Relaxed structures from a DFT study of gaseous LaF; name: lanthanum monofluoride

They can include metastable forms and fragments. An ion may have rearranged or come apart. Learned potentials proposed many of the starting structures.

The neutral form of LaF (1 F and 1 La atoms, singlet), relaxed in ωB97X-D3(BJ):
2
pbc="F F F"
La -0.016 -0.383 -0.973
F 0.016 0.383 0.973

The cation of LaF (1 F and 1 La atoms, charge +1, doublet), relaxed in ωB97X-D3(BJ):
2
pbc="F F F"
La 0 -0.378 -0.955
F 0 0.378 0.955

The anion of LaF (1 F and 1 La atoms, charge -1, doublet), relaxed in ωB97X-D3(BJ):
2
pbc="F F F"
La -0.01 -0.389 -1.011
F 0.01 0.389 1.011
